Relaxed surfaces of PbHfS3 (Pnma)

Miller indices refer to the conventional cell with roughly a = 7.0 Å, b = 9.8 Å, c = 6.8 Å. A slab's termination, or an adsorbate's site, needn't be the most stable one. Unless it was free, the lattice is the bulk crystal's, which may come from another functional.

A (010) slab (8 Hf, 8 Pb and 24 S atoms), relaxed in r2SCAN with the first 20 atoms held:
40
Lattice="6.7352 0 0 0 7.0429 0 0 0 32.5155" pbc="T T F"
S 5.441 1.385 12.363
S 4.662 4.906 12.363
Hf 3.368 0 12.858
Hf 0 3.521 12.858
S 2.073 2.136 13.352
S 1.294 5.658 13.352
Pb 0.128 0.479 15.289
S 6.035 3.386 15.289
Pb 3.24 4 15.289
S 4.067 6.907 15.289
S 2.073 2.136 17.226
S 1.294 5.658 17.226
Hf 3.368 0 17.721
Hf 0 3.521 17.721
S 5.441 1.385 18.215
S 4.662 4.906 18.215
S 2.668 0.136 20.152
Pb 3.495 3.043 20.152
S 0.7 3.657 20.152
Pb 6.608 6.564 20.152
S 2.103 2.148 7.427
S 1.265 5.67 7.427
Hf 0.203 3.502 8.132
Hf 3.164 7.023 8.132
S 5.356 1.487 8.264
S 4.747 5.009 8.264
Pb 3.642 3.118 10.134
Pb 6.461 6.64 10.134
S 2.617 0.165 10.423
S 0.751 3.686 10.423
S 5.519 1.348 22.207
S 4.584 4.87 22.207
Hf 3.329 0.099 22.683
Hf 0.039 3.62 22.683
S 2.129 2.237 22.989
S 1.239 5.758 22.989
Pb 6.484 0.619 24.745
Pb 3.619 4.14 24.745
S 6.238 3.43 25.086
S 3.865 6.951 25.086

A (101) slab (12 Hf, 12 Pb and 36 S atoms), relaxed in r2SCAN:
60
Lattice="9.7264 0 0 0 9.745 0 0 0 29.6468" pbc="T T F"
S 0.564 6.698 7.449
S 4.299 6.698 7.449
Pb 2.432 8.723 7.75
Pb 2.432 4.738 8.13
S 2.432 1.754 9.269
S 5.408 9.51 9.351
S 9.182 9.51 9.351
S 7.295 6.433 9.527
Hf 4.932 7.066 9.763
Hf 9.657 7.066 9.763
Hf 0.083 1.996 10.175
Hf 4.78 1.996 10.175
S 7.295 2.531 10.335
S 0.486 4.517 10.315
S 4.377 4.517 10.315
S 2.432 7.635 10.282
Pb 7.295 9.428 11.833
Pb 7.295 4.891 11.978
S 0.566 1.409 12.411
S 4.297 1.409 12.411
S 5.264 7.417 12.392
S 9.326 7.417 12.392
Pb 2.432 4.052 12.639
Pb 2.432 8.835 12.813
S 5.337 4.322 14.222
S 9.252 4.322 14.222
S 2.432 6.349 14.287
S 7.295 1.275 14.393
Hf 0 1.893 14.823
Hf 4.863 1.893 14.823
Hf 0 6.765 14.823
Hf 4.863 6.765 14.823
S 2.432 2.51 15.254
S 7.295 7.181 15.36
S 0.474 9.208 15.424
S 4.389 9.208 15.424
Pb 7.295 4.695 16.834
Pb 7.295 9.478 17.008
S 5.429 2.376 17.236
S 9.161 2.376 17.236
S 0.401 6.114 17.255
S 4.462 6.114 17.255
Pb 2.432 8.639 17.669
Pb 2.432 4.102 17.814
S 2.432 1.254 19.312
S 5.349 9.013 19.331
S 9.24 9.013 19.331
S 7.295 5.895 19.365
Hf 4.946 1.789 19.472
Hf 9.643 1.789 19.472
Hf 0.069 6.464 19.884
Hf 4.794 6.464 19.884
S 2.432 7.097 20.12
S 0.545 4.02 20.296
S 4.318 4.02 20.296
S 7.295 2.032 20.377
Pb 7.295 8.792 21.516
Pb 7.295 4.808 21.897
S 5.427 6.832 22.198
S 9.162 6.832 22.198

A (100) slab (8 Hf, 8 Pb and 24 S atoms), relaxed in r2SCAN:
40
Lattice="6.7352 0 0 0 9.7264 0 0 0 28.3343" pbc="T T F"
S 2.04 5.176 7.577
S 2.04 9.413 7.577
Pb 3.046 2.432 8.249
S 6.013 7.295 8.538
S 0.433 2.432 8.844
Hf 0.196 5.02 9.082
Pb 3.209 7.295 9.121
Hf 0.196 9.57 9.082
S 4.629 0.532 10.169
S 4.629 4.331 10.169
S 1.305 5.359 11.148
S 1.305 9.23 11.148
Pb 6.584 2.432 11.891
S 4.093 7.295 12.222
Hf 3.548 0.018 12.339
Hf 3.548 4.845 12.339
S 2.699 2.432 12.508
Pb 0.057 7.295 13.032
S 5.532 0.476 13.775
S 5.532 4.387 13.775
S 2.164 5.339 14.559
S 2.164 9.25 14.559
Pb 3.424 2.432 15.302
S 6.067 7.295 15.826
Hf 0.181 4.881 15.995
Hf 0.181 9.708 15.995
S 0.726 2.432 16.113
Pb 3.217 7.295 16.444
S 4.672 0.496 17.187
S 4.672 4.367 17.187
S 1.262 5.395 18.166
S 1.262 9.195 18.166
Pb 6.576 2.432 19.213
Hf 3.564 0.157 19.252
Hf 3.564 4.707 19.252
S 3.8 7.295 19.49
S 2.645 2.432 19.796
Pb 6.413 7.295 20.085
S 5.407 0.313 20.757
S 5.407 4.55 20.757

A (001) slab (8 Hf, 8 Pb and 24 S atoms), relaxed in r2SCAN:
40
Lattice="7.0429 0 0 0 9.7264 0 0 0 27.6911" pbc="T T F"
S 2.001 0.338 7.53
S 2.001 4.525 7.53
S 0.112 7.295 8.241
Pb 2.875 7.295 8.293
Pb 3.538 2.432 8.573
Hf 0.208 4.892 9.086
Hf 0.208 9.697 9.086
S 6.73 2.432 9.357
S 4.86 5.39 9.999
S 4.86 9.2 9.999
S 1.407 5.316 11.073
S 1.407 9.273 11.073
S 3.4 2.432 11.38
Hf 3.736 0.011 12.123
Hf 3.736 4.852 12.123
Pb 6.507 7.295 12.07
Pb 0.513 2.432 12.187
S 3.678 7.295 12.869
S 5.747 0.517 13.454
S 5.747 4.346 13.454
S 2.225 0.517 14.237
S 2.225 4.346 14.237
S 0.157 7.295 14.822
Pb 4.034 2.432 15.504
Hf 0.215 0.011 15.568
Hf 0.215 4.852 15.568
Pb 2.986 7.295 15.621
S 6.921 2.432 16.311
S 4.929 5.316 16.618
S 4.929 9.273 16.618
S 1.339 5.39 17.692
S 1.339 9.2 17.692
S 3.209 2.432 18.334
Hf 3.73 4.892 18.605
Hf 3.73 9.697 18.605
Pb 0.016 2.432 19.118
S 3.633 7.295 19.45
Pb 6.396 7.295 19.398
S 5.522 0.338 20.162
S 5.522 4.525 20.162
